Relaxed structures: I4/mcm TiSb2(110) on Pnma Fe3C(110)

3 cells of TiSb2(110) on 2 of Fe3C(110), with [1-10] along [001]; the film is strained by −3.9% and −4.1% in the plane and +2.5% along its normal. The learned potential PET-MAD placed the film on the substrate, for up to three pairs of terminations. DFT then relaxed up to 6 Å on each side of the interface, with the rest of the substrate held and the rest of the film rigid, and the same atoms of each slab alone.

The interface (24 C, 72 Fe, 36 Sb and 18 Ti atoms), relaxed in r2SCAN+rVV10:
150
Lattice="-9.0766 0 0 -4.5383 -8.3196 0 0 0 40.32" pbc="T T F"
C -11.629 -5.329 7.433
C -7.091 -5.329 7.433
Fe -8.339 -3.724 7.388
Fe -3.801 -3.724 7.388
Fe -7.547 -1.448 7.785
Fe -3.009 -1.448 7.785
Fe -12.083 -7.258 7.885
Fe -7.545 -7.258 7.885
Fe -5.276 -0.045 7.995
Fe -0.738 -0.045 7.995
Fe -9.816 -5.854 8.095
Fe -5.278 -5.854 8.095
C -9.36 -1.973 8.447
C -4.822 -1.973 8.447
Fe -10.608 -3.578 8.491
Fe -6.07 -3.578 8.491
Fe -7.545 -5.33 9.413
Fe -3.007 -5.33 9.413
C -8.793 -6.934 9.458
C -4.255 -6.934 9.458
Fe -8.337 -3.054 9.81
Fe -3.798 -3.054 9.81
Fe -8.339 -0.543 9.91
Fe -3.801 -0.543 9.91
Fe -6.07 -1.65 10.019
Fe -1.532 -1.65 10.019
Fe -10.606 -7.459 10.12
Fe -6.068 -7.459 10.12
Fe -9.814 -5.183 10.516
Fe -5.276 -5.183 10.516
C -6.524 -3.578 10.472
C -1.986 -3.578 10.472
Fe -8.339 -6.935 11.438
Fe -3.801 -6.935 11.438
C -7.091 -0.22 11.483
C -2.552 -0.22 11.483
Fe -7.547 -4.659 11.835
Fe -3.009 -4.659 11.835
Fe -7.545 -2.148 11.935
Fe -3.007 -2.148 11.935
Fe -9.814 -3.255 12.044
Fe -5.276 -3.255 12.044
Fe -5.278 -0.745 12.145
Fe -0.74 -0.745 12.145
Fe -10.608 -6.788 12.541
Fe -6.07 -6.788 12.541
C -9.36 -5.184 12.497
C -4.822 -5.184 12.497
C -8.796 -1.8 13.527
C -4.254 -1.803 13.511
Fe -7.545 -0.22 13.463
Fe -3.007 -0.22 13.463
Fe -8.34 -6.269 13.847
Fe -3.796 -6.261 13.866
Fe -8.339 -3.728 13.942
Fe -10.614 -4.857 14.046
Fe -6.07 -4.851 14.05
Fe -3.8 -3.729 13.953
Fe -6.062 -2.311 14.177
Fe -1.533 -2.327 14.163
C -11.05 -6.764 14.522
C -6.515 -6.766 14.531
Fe -0.715 -0.053 14.58
Fe -5.258 -0.044 14.553
C -7.066 -3.419 15.466
C -2.564 -3.413 15.513
Fe -8.326 -1.82 15.519
Fe -3.81 -1.829 15.509
Fe -12.032 -7.861 15.882
Fe -7.515 -7.863 15.881
Fe -7.524 -5.349 15.946
Fe -3.023 -5.3 15.982
Fe -5.283 -6.512 16.125
Fe -9.839 -6.435 16.08
Fe -9.839 -3.91 16.124
Fe -5.283 -3.935 16.159
C -4.77 -0.013 16.506
Fe -6.004 -1.603 16.634
Fe -1.523 -1.619 16.553
C -0.168 -0.119 16.615
C -4.378 -5.097 17.404
C -8.891 -4.972 17.437
Fe -7.558 -3.474 17.37
Fe -2.994 -3.44 17.573
Fe -8.283 -6.756 17.887
Fe -3.788 -1.149 17.917
Fe -12.796 -6.934 17.988
Fe -8.02 -1.069 18
Fe -5.98 -8.124 18.175
Fe -10.452 -7.926 18.261
Fe -6.04 -5.622 18.339
Fe -10.53 -5.476 18.313
Fe -5.229 -3.313 18.546
Fe -9.79 -3.222 18.476
C -1.995 -1.821 18.489
C -5.761 -1.478 18.588
Sb -3.453 -5.196 19.905
Sb -7.797 -2.915 19.949
Sb -7.899 -8.049 20.036
Ti -1.116 -1.359 20.573
Ti -5.624 -1.318 20.681
Ti -5.551 -6.876 20.802
Ti -10.235 -6.828 20.785
Ti -10.175 -4.102 20.91
Ti -5.634 -4.113 21.019
Sb -12.441 -8.303 21.648
Sb -7.904 -5.505 21.784
Sb -3.358 -2.654 21.783
Sb -6.455 -8.274 23.249
Sb -9.32 -8.241 23.257
Sb -11.034 -5.495 23.288
Sb -4.759 -5.515 23.311
Sb -9.31 -2.703 23.261
Sb -6.484 -2.677 23.308
Sb -12.434 -8.258 24.68
Sb -7.896 -5.485 24.737
Sb -3.355 -2.698 24.718
Ti -10.164 -6.867 25.677
Ti -5.624 -6.867 25.682
Ti -10.163 -4.094 25.682
Ti -5.626 -4.094 25.677
Ti -5.624 -1.321 25.682
Ti -1.087 -1.321 25.677
Sb -7.895 -8.255 26.641
Sb -3.357 -5.482 26.641
Sb -7.895 -2.708 26.641
Sb -4.764 -8.261 28.099
Sb -11.025 -8.249 28.099
Sb -9.302 -5.488 28.099
Sb -6.487 -5.476 28.099
Sb -4.764 -2.715 28.099
Sb -1.948 -2.702 28.099
Sb -7.896 -8.254 29.598
Sb -3.357 -5.481 29.598
Sb -7.896 -2.708 29.598
Ti -10.165 -6.87 30.476
Ti -5.626 -6.872 30.474
Ti -10.164 -4.099 30.474
Ti -5.627 -4.097 30.476
Ti -5.626 -1.325 30.474
Ti -1.089 -1.323 30.476
Sb -12.434 -8.259 31.587
Sb -7.895 -5.486 31.587
Sb -3.357 -2.712 31.587
Sb -9.391 -8.255 32.956
Sb -6.414 -8.257 32.956
Sb -10.952 -5.484 32.956
Sb -4.853 -5.482 32.956
Sb -9.391 -2.709 32.956
Sb -6.414 -2.711 32.956

The strained slab of I4/mcm TiSb2(110) alone (36 Sb and 18 Ti atoms), relaxed in r2SCAN+rVV10:
54
Lattice="-9.0766 0 0 -4.5383 -8.3196 0 0 0 26.88" pbc="T T F"
Sb -7.923 -8.072 6.738
Sb -3.387 -5.748 6.717
Sb -7.924 -2.753 6.784
Sb -3.386 -2.75 6.884
Ti -10.259 -4.109 7.941
Ti -5.608 -4.106 7.915
Ti -5.601 -1.399 7.939
Ti -1.152 -1.404 7.912
Ti -10.206 -6.912 8.029
Ti -5.644 -6.913 8.011
Sb -7.925 -5.476 8.677
Sb -7.923 -0.037 8.716
Sb -11.066 -5.488 10.348
Sb -4.785 -5.482 10.336
Sb -6.456 -2.766 10.286
Sb -9.389 -2.746 10.286
Sb -4.78 -0.023 10.346
Sb -1.986 -0.031 10.336
Sb -12.461 -8.317 11.769
Sb -7.921 -5.517 11.768
Sb -3.384 -2.755 11.944
Ti -10.191 -6.915 12.756
Ti -5.652 -6.915 12.76
Ti -10.19 -4.142 12.76
Ti -5.653 -4.142 12.756
Ti -5.652 -1.369 12.76
Ti -1.115 -1.369 12.756
Sb -7.923 -8.303 13.72
Sb -3.384 -5.529 13.72
Sb -7.923 -2.756 13.72
Sb -11.053 -8.297 15.178
Sb -4.791 -8.309 15.177
Sb -9.329 -5.536 15.177
Sb -6.514 -5.524 15.178
Sb -4.791 -2.763 15.177
Sb -1.976 -2.75 15.178
Sb -7.923 -8.302 16.677
Sb -3.385 -5.529 16.677
Sb -7.923 -2.756 16.677
Ti -10.193 -6.918 17.554
Ti -5.653 -6.92 17.552
Ti -10.192 -4.147 17.552
Ti -5.655 -4.145 17.554
Ti -5.653 -1.373 17.552
Ti -1.116 -1.371 17.554
Sb -12.461 -8.307 18.665
Sb -7.923 -5.534 18.665
Sb -3.384 -2.76 18.665
Sb -9.419 -8.303 20.035
Sb -6.441 -8.305 20.034
Sb -10.98 -5.532 20.034
Sb -4.88 -5.53 20.035
Sb -9.419 -2.757 20.035
Sb -6.441 -2.759 20.034

The interface (24 C, 72 Fe, 36 Sb and 18 Ti atoms), relaxed in r2SCAN+rVV10:
150
Lattice="-9.0766 0 0 -4.5383 -8.3196 0 0 0 40.32" pbc="T T F"
C -11.629 -5.329 6.843
C -7.091 -5.329 6.843
Fe -7.547 -1.448 7.195
Fe -3.009 -1.448 7.195
Fe -12.083 -7.258 7.296
Fe -7.545 -7.258 7.296
Fe -5.276 -0.045 7.405
Fe -0.738 -0.045 7.405
Fe -9.816 -5.854 7.505
Fe -5.278 -5.854 7.505
Fe -10.608 -3.578 7.902
Fe -6.07 -3.578 7.902
C -9.36 -1.973 7.857
C -4.822 -1.973 7.857
Fe -7.545 -5.33 8.824
Fe -3.007 -5.33 8.824
C -8.793 -6.934 8.868
C -4.255 -6.934 8.868
Fe -8.337 -3.054 9.22
Fe -3.798 -3.054 9.22
Fe -8.339 -0.543 9.321
Fe -3.801 -0.543 9.321
Fe -6.07 -1.65 9.43
Fe -1.532 -1.65 9.43
Fe -10.606 -7.459 9.53
Fe -6.068 -7.459 9.53
Fe -9.814 -5.183 9.927
Fe -5.276 -5.183 9.927
C -6.524 -3.578 9.882
C -1.986 -3.578 9.882
Fe -8.339 -6.935 10.849
Fe -3.801 -6.935 10.849
C -7.091 -0.22 10.893
C -2.552 -0.22 10.893
Fe -7.547 -4.659 11.245
Fe -3.009 -4.659 11.245
Fe -7.545 -2.148 11.346
Fe -3.007 -2.148 11.346
Fe -9.814 -3.255 11.455
Fe -5.276 -3.255 11.455
Fe -5.278 -0.745 11.556
Fe -0.74 -0.745 11.556
C -9.36 -5.184 11.907
C -4.822 -5.184 11.907
Fe -10.608 -6.788 11.952
Fe -6.07 -6.788 11.952
C -8.793 -1.825 12.918
C -4.255 -1.825 12.918
Fe -7.545 -0.22 12.874
Fe -3.007 -0.22 12.874
Fe -8.365 -6.27 13.286
Fe -3.794 -6.254 13.266
Fe -8.349 -3.752 13.369
Fe -3.812 -3.741 13.381
Fe -6.096 -4.878 13.478
Fe -10.605 -4.839 13.487
Fe -6.07 -2.334 13.569
Fe -1.532 -2.349 13.576
C -6.563 -6.803 13.932
C -11.037 -6.73 13.94
Fe -0.766 -0.072 13.95
Fe -5.267 -0.016 13.999
C -7.117 -3.428 14.909
C -2.548 -3.385 14.949
Fe -8.373 -1.837 14.887
Fe -3.801 -1.802 14.885
Fe -12.051 -7.891 15.185
Fe -7.593 -7.8 15.364
Fe -7.605 -5.347 15.447
Fe -3.014 -5.279 15.388
Fe -5.295 -6.481 15.465
Fe -9.913 -6.41 15.638
Fe -5.328 -3.95 15.571
Fe -9.849 -3.924 15.67
Fe -6.086 -1.602 15.922
C -0.22 -0.102 15.869
Fe -1.552 -1.666 16.012
C -4.861 -0.019 15.989
C -4.329 -5.018 16.889
Fe -7.613 -3.38 16.866
Fe -3.031 -3.401 16.947
C -8.868 -4.974 17.05
Fe -12.692 -6.888 17.175
Fe -8.327 -1.075 17.274
Fe -3.862 -1.141 17.293
Fe -6.097 -8.122 17.404
Fe -8.474 -6.949 17.579
Fe -6.185 -5.645 17.623
Fe -10.646 -8.152 17.671
C -6.637 -1.842 17.755
Fe -10.684 -5.324 17.887
Fe -5.325 -3.235 17.922
C -2.229 -1.749 18.041
Fe -9.773 -3.03 18.12
Fe -3.831 -5.13 18.776
Fe -8.124 -4.887 18.952
Sb -4.403 -7.903 19.408
Ti -7.407 -8.233 19.469
Ti -7.512 -2.278 19.529
Ti -3.09 -2.914 19.558
Sb -9.867 -6.859 20.034
Sb -5.712 -4.391 20.281
Sb -9.753 -3.56 20.839
Sb -5.082 -1.395 21.058
Ti -3.108 -5.634 21.176
Ti -7.832 -5.539 21.518
Ti -7.526 -0.159 21.624
Sb -5.551 -7.162 22.158
Sb -3.982 -4.224 23.72
Sb -8.571 -6.973 23.846
Sb -11.383 -6.94 23.837
Sb -6.907 -4.176 23.829
Sb -8.572 -1.545 23.82
Sb -2.426 -1.517 23.766
Sb -5.476 -7.011 25.213
Sb -10 -4.226 25.314
Sb -5.473 -1.468 25.312
Ti -7.737 -5.627 26.233
Ti -3.2 -5.628 26.228
Ti -7.738 -2.854 26.228
Ti -3.198 -2.854 26.233
Ti -7.737 -0.081 26.233
Ti -3.2 -0.081 26.228
Sb -10.007 -7.015 27.192
Sb -5.469 -4.242 27.192
Sb -0.931 -1.469 27.192
Sb -6.876 -7.022 28.65
Sb -2.338 -4.248 28.65
Sb -6.876 -1.475 28.65
Sb -4.061 -7.009 28.65
Sb -8.599 -4.236 28.65
Sb -4.061 -1.463 28.65
Sb -10.008 -7.014 30.149
Sb -5.47 -4.241 30.149
Sb -0.931 -1.468 30.149
Ti -7.738 -5.632 31.025
Ti -3.201 -5.63 31.026
Ti -7.739 -2.857 31.026
Ti -3.2 -2.859 31.025
Ti -7.738 -0.086 31.025
Ti -3.201 -0.084 31.026
Sb -5.469 -7.019 32.137
Sb -10.007 -4.246 32.137
Sb -5.469 -1.473 32.137
Sb -11.503 -7.016 33.507
Sb -8.526 -7.018 33.507
Sb -6.965 -4.242 33.507
Sb -3.988 -4.244 33.507
Sb -8.526 -1.471 33.507
Sb -2.427 -1.469 33.507

The interface (24 C, 72 Fe, 36 Sb and 18 Ti atoms), relaxed in r2SCAN+rVV10:
150
Lattice="-9.0766 0 0 -4.5383 -8.3196 0 0 0 40.32" pbc="T T F"
Fe -9.814 -1.973 7.001
Fe -5.276 -1.973 7.001
Fe -8.339 -3.724 7.923
Fe -3.801 -3.724 7.923
C -11.629 -5.329 7.968
C -7.091 -5.329 7.968
Fe -7.547 -1.448 8.319
Fe -3.009 -1.448 8.319
Fe -12.083 -7.258 8.42
Fe -7.545 -7.258 8.42
Fe -5.276 -0.045 8.529
Fe -0.738 -0.045 8.529
Fe -9.816 -5.854 8.63
Fe -5.278 -5.854 8.63
Fe -10.608 -3.578 9.026
Fe -6.07 -3.578 9.026
C -9.36 -1.973 8.982
C -4.822 -1.973 8.982
Fe -7.545 -5.33 9.948
Fe -3.007 -5.33 9.948
C -8.793 -6.934 9.993
C -4.255 -6.934 9.993
Fe -8.337 -3.054 10.344
Fe -3.798 -3.054 10.344
Fe -8.339 -0.543 10.445
Fe -3.801 -0.543 10.445
Fe -6.07 -1.65 10.554
Fe -1.532 -1.65 10.554
Fe -10.606 -7.459 10.655
Fe -6.068 -7.459 10.655
C -6.524 -3.578 11.007
C -1.986 -3.578 11.007
Fe -9.814 -5.183 11.051
Fe -5.276 -5.183 11.051
Fe -8.339 -6.935 11.973
Fe -3.801 -6.935 11.973
C -7.091 -0.22 12.018
C -2.552 -0.22 12.018
Fe -7.547 -4.659 12.369
Fe -3.009 -4.659 12.369
Fe -7.545 -2.148 12.47
Fe -3.007 -2.148 12.47
Fe -9.814 -3.255 12.579
Fe -5.276 -3.255 12.579
Fe -5.278 -0.745 12.68
Fe -0.74 -0.745 12.68
C -9.36 -5.184 13.032
C -4.822 -5.184 13.032
Fe -10.608 -6.788 13.076
Fe -6.07 -6.788 13.076
C -4.239 -1.814 14.036
Fe -7.582 -0.208 13.979
Fe -3.015 -0.209 13.991
C -8.807 -1.802 14.053
Fe -8.335 -6.249 14.396
Fe -3.803 -6.244 14.411
Fe -8.303 -3.706 14.517
Fe -3.754 -3.73 14.503
Fe -10.567 -4.852 14.6
Fe -6.038 -4.841 14.582
Fe -6.046 -2.338 14.669
Fe -1.515 -2.343 14.72
C -6.537 -6.763 15.078
C -11.056 -6.742 15.063
Fe -0.773 -0.065 15.137
Fe -5.303 -0.045 15.054
Fe -3.818 -1.794 16.021
C -2.547 -3.388 16.104
C -7.008 -3.344 16.082
Fe -8.376 -1.821 16.09
Fe -12.082 -7.847 16.378
Fe -7.589 -7.848 16.442
Fe -7.469 -5.244 16.439
Fe -2.908 -5.321 16.513
Fe -9.77 -6.471 16.644
Fe -5.312 -6.511 16.678
Fe -5.144 -3.88 16.73
Fe -9.801 -3.86 16.766
C -4.885 -0.115 16.944
Fe -6.116 -1.664 17.07
C -0.261 -0.12 17.105
Fe -1.613 -1.644 17.167
C -4.229 -5.177 17.841
C -8.799 -5.025 17.879
Fe -7.406 -3.494 18.151
Fe -2.876 -3.447 18.25
Fe -4.029 -1.264 18.377
Fe -8.179 -1.026 18.429
Fe -7.848 -6.514 18.483
Fe -10.557 -7.955 18.614
Fe -12.797 -6.971 18.559
Fe -6.049 -8.164 18.724
Fe -10.467 -5.411 18.784
Fe -5.918 -5.331 18.757
C -6.374 -1.736 18.977
C -2.265 -1.743 19.051
Sb -8.748 -2.724 20.222
Sb -3.972 -5.068 20.324
Sb -8.661 -7.904 20.405
Ti -6.449 -1.155 21.003
Ti -6.325 -6.659 21.123
Ti -6.407 -3.869 21.059
Ti -1.889 -1.146 21.083
Ti -10.983 -6.649 21.226
Ti -10.932 -3.869 21.254
Sb -13.215 -8.101 22.001
Sb -8.656 -5.27 22.091
Sb -4.158 -2.459 22.105
Sb -10.099 -8.043 23.599
Sb -7.245 -8.039 23.596
Sb -11.804 -5.259 23.632
Sb -5.544 -5.261 23.574
Sb -10.077 -2.494 23.613
Sb -7.25 -2.502 23.564
Sb -13.211 -8.038 25.003
Sb -8.667 -5.269 25.043
Sb -4.137 -2.484 25.048
Ti -10.94 -6.648 25.998
Ti -6.4 -6.648 26.003
Ti -10.938 -3.874 26.003
Ti -6.402 -3.874 25.998
Ti -6.4 -1.101 26.003
Ti -1.863 -1.101 25.998
Sb -8.671 -8.035 26.962
Sb -4.133 -5.262 26.962
Sb -8.671 -2.489 26.962
Sb -11.801 -8.029 28.421
Sb -5.539 -8.042 28.42
Sb -10.078 -5.269 28.42
Sb -7.263 -5.256 28.421
Sb -5.539 -2.495 28.42
Sb -2.724 -2.483 28.421
Sb -8.671 -8.034 29.919
Sb -4.133 -5.261 29.919
Sb -8.671 -2.488 29.919
Ti -10.941 -6.65 30.797
Ti -6.402 -6.652 30.795
Ti -10.94 -3.879 30.795
Ti -6.403 -3.877 30.797
Ti -6.402 -1.106 30.795
Ti -1.865 -1.104 30.797
Sb -13.209 -8.039 31.908
Sb -8.671 -5.266 31.908
Sb -4.133 -2.493 31.908
Sb -10.167 -8.036 33.277
Sb -7.19 -8.037 33.277
Sb -11.728 -5.264 33.277
Sb -5.629 -5.262 33.277
Sb -10.167 -2.489 33.277
Sb -7.19 -2.491 33.277
